Relaxed crystal structures

Y2CuMnO6 (P21/c), relaxed in r2SCAN:
{"group": "P2_1/n", "cell": {"a": 5.259, "b": 5.694, "c": 7.266, "beta": 89.56}, "sites": [["Y", "4e", 0.9811, 0.0784, 0.2498], ["Cu", "2c", 0, 0.5, 0], ["Mn", "2b", 0.5, 0, 0], ["O", "4e", 0.1079, 0.4626, 0.2512], ["O", "4e", 0.6717, 0.2908, 0.0547], ["O", "4e", 0.2031, 0.1739, 0.9493]]}

Y2CoMnO6 (P21/c), relaxed in r2SCAN:
{"group": "P2_1/n", "cell": {"a": 5.231, "b": 5.577, "c": 7.459, "beta": 89.62}, "sites": [["Y", "4e", 0.98, 0.0728, 0.2494], ["Co", "2c", 0, 0.5, 0], ["Mn", "2b", 0.5, 0, 0], ["O", "4e", 0.1074, 0.4647, 0.2576], ["O", "4e", 0.6805, 0.2908, 0.0565], ["O", "4e", 0.2027, 0.1865, 0.9489]]}

Y2MnCrO6 (P21/c), relaxed in r2SCAN:
{"group": "P2_1/n", "cell": {"a": 5.282, "b": 5.663, "c": 7.383, "beta": 89.41}, "sites": [["Y", "4e", 0.9809, 0.0739, 0.2493], ["Cr", "2c", 0, 0.5, 0], ["Mn", "2b", 0.5, 0, 0], ["O", "4e", 0.1084, 0.4631, 0.2554], ["O", "4e", 0.6971, 0.3149, 0.0565], ["O", "4e", 0.1881, 0.1967, 0.9479]]}

LaYNiMnO6 (Pc), relaxed in r2SCAN:
{"group": "Pn", "cell": {"a": 5.353, "b": 5.508, "c": 7.622, "beta": 90.03}, "sites": [["Y", "2a", 0.985, 0.8121, 0.25], ["La", "2a", 0.008, 0.7101, 0.7507], ["Ni", "2a", -0.0004, 0.2566, -0.0001], ["Mn", "2a", 0.5001, 0.7482, 0.0019], ["O", "2a", 0.0691, 0.2218, 0.2591], ["O", "2a", 0.9007, 0.2669, 0.743], ["O", "2a", 0.7088, 0.0244, 0.0428], ["O", "2a", 0.3162, 0.4584, 0.9503], ["O", "2a", 0.2249, 0.9601, 0.9635], ["O", "2a", 0.7938, 0.5611, 0.0514]]}

Y2NiCrO6 (P21/c), relaxed in r2SCAN:
{"group": "P2_1/n", "cell": {"a": 5.238, "b": 5.558, "c": 7.44, "beta": 88.96}, "sites": [["Y", "4e", 0.9783, 0.0724, 0.2477], ["Ni", "2c", 0, 0.5, 0], ["Cr", "2b", 0.5, 0, 0], ["O", "4e", 0.1073, 0.4662, 0.2574], ["O", "4e", 0.6816, 0.2908, 0.0558], ["O", "4e", 0.1961, 0.1911, 0.9462]]}

Y2NiVO6 (P21/c), relaxed in r2SCAN:
{"group": "P2_1/n", "cell": {"a": 5.238, "b": 5.644, "c": 7.414, "beta": 89.09}, "sites": [["Y", "4e", 0.9764, 0.0748, 0.2487], ["Ni", "2c", 0, 0.5, 0], ["V", "2b", 0.5, 0, 0], ["O", "4e", 0.1083, 0.4645, 0.2602], ["O", "4e", 0.6811, 0.2982, 0.0576], ["O", "4e", 0.1951, 0.1867, 0.9469]]}

Y2MnIrO6 (P21/c), relaxed in r2SCAN:
{"group": "P2_1/n", "cell": {"a": 5.326, "b": 5.797, "c": 7.366, "beta": 92.94}, "sites": [["Y", "4e", 0.9737, 0.0815, 0.2514], ["Mn", "2c", 0, 0.5, 0], ["Ir", "2b", 0.5, 0, 0], ["O", "4e", 0.125, 0.4543, 0.2439], ["O", "4e", 0.6806, 0.3126, 0.0534], ["O", "4e", 0.178, 0.1949, 0.9415]]}

Y2MnRuO6 (P21/c), relaxed in r2SCAN:
{"group": "P2_1/n", "cell": {"a": 5.229, "b": 5.658, "c": 7.512, "beta": 91.66}, "sites": [["Y", "4e", 0.9743, 0.0795, 0.2506], ["Mn", "2c", 0, 0.5, 0], ["Ru", "2b", 0.5, 0, 0], ["O", "4e", 0.1211, 0.4576, 0.2418], ["O", "4e", 0.6945, 0.3165, 0.0549], ["O", "4e", 0.1747, 0.207, 0.9394]]}

LaYNiMnO6 (P-1), relaxed in r2SCAN:
{"group": "P-1", "cell": {"a": 5.369, "b": 5.495, "c": 7.628, "alpha": 90.32, "beta": 90.1, "gamma": 90.42}, "sites": [["Y", "2i", 0.9857, 0.056, 0.2505], ["La", "2i", 0.508, 0.5455, 0.2505], ["Ni", "1c", 0, 0.5, 0], ["Ni", "1f", 0.5, 0, 0.5], ["Mn", "1d", 0.5, 0, 0], ["Mn", "1g", 0, 0.5, 0.5], ["O", "2i", 0.0702, 0.4662, 0.2578], ["O", "2i", 0.402, 0.9929, 0.2413], ["O", "2i", 0.7054, 0.2764, 0.0446], ["O", "2i", 0.8102, 0.7907, 0.4533], ["O", "2i", 0.2128, 0.1951, 0.9512], ["O", "2i", 0.2818, 0.7044, 0.5392]]}

LaYCoMnO6 (P-1), relaxed in r2SCAN:
{"group": "P-1", "cell": {"a": 5.376, "b": 5.541, "c": 7.636, "alpha": 90.46, "beta": 90.07, "gamma": 90.54}, "sites": [["Y", "2i", 0.9842, 0.0578, 0.2506], ["La", "2i", 0.5095, 0.5493, 0.2498], ["Co", "1c", 0, 0.5, 0], ["Co", "1f", 0.5, 0, 0.5], ["Mn", "1d", 0.5, 0, 0], ["Mn", "1g", 0, 0.5, 0.5], ["O", "2i", 0.0721, 0.4657, 0.2571], ["O", "2i", 0.4001, 0.9913, 0.2412], ["O", "2i", 0.7027, 0.2768, 0.0459], ["O", "2i", 0.8137, 0.7906, 0.4526], ["O", "2i", 0.2124, 0.192, 0.9503], ["O", "2i", 0.2827, 0.7027, 0.5403]]}

SrYMn2O6 (P21/m), relaxed in r2SCAN:
{"group": "P2_1/m", "cell": {"a": 5.4, "b": 7.527, "c": 5.452, "beta": 90.47}, "sites": [["Sr", "2e", 0.0061, 0.25, 0.5298], ["Y", "2e", 0.4919, 0.25, 0.0461], ["Mn", "2a", 0, 0, 0], ["Mn", "2d", 0.5, 0, 0.5], ["O", "2e", 0.558, 0.25, 0.468], ["O", "2e", 0.9153, 0.25, 0.0031], ["O", "4f", 0.2286, 0.0344, 0.27], ["O", "4f", 0.2914, 0.0403, 0.7927]]}

LaYNiMnO6 (P21), relaxed in r2SCAN:
{"group": "P2_1", "cell": {"a": 5.347, "b": 5.499, "c": 7.646, "beta": 89.94}, "sites": [["Y", "2a", 0.7358, 0.065, -0.0023], ["La", "2a", 0.759, 0.9589, 0.4988], ["Ni", "2a", 0.749, 0.5038, 0.7557], ["Mn", "2a", 0.2436, 0.0014, 0.7587], ["O", "2a", 0.8486, 0.4717, 0.0057], ["O", "2a", 0.6832, 0.5132, 0.4895], ["O", "2a", 0.4427, 0.287, 0.8064], ["O", "2a", 0.0531, 0.715, 0.7168], ["O", "2a", 0.9572, 0.1973, 0.7196], ["O", "2a", 0.5327, 0.8042, 0.8047]]}

LaYNiMnO6 (R3), relaxed in r2SCAN:
{"group": "R3", "cell": {"a": 5.468, "c": 12.994}, "sites": [["Y", "3a", 0, 0, 0.268], ["La", "3a", 0, 0, 0.7572], ["Ni", "3a", 0, 0, 0.0048], ["Mn", "3a", 0, 0, 0.505], ["O", "9b", 0.5809, 0.9868, 0.2527], ["O", "9b", 0.4444, 0.0198, 0.7521]]}
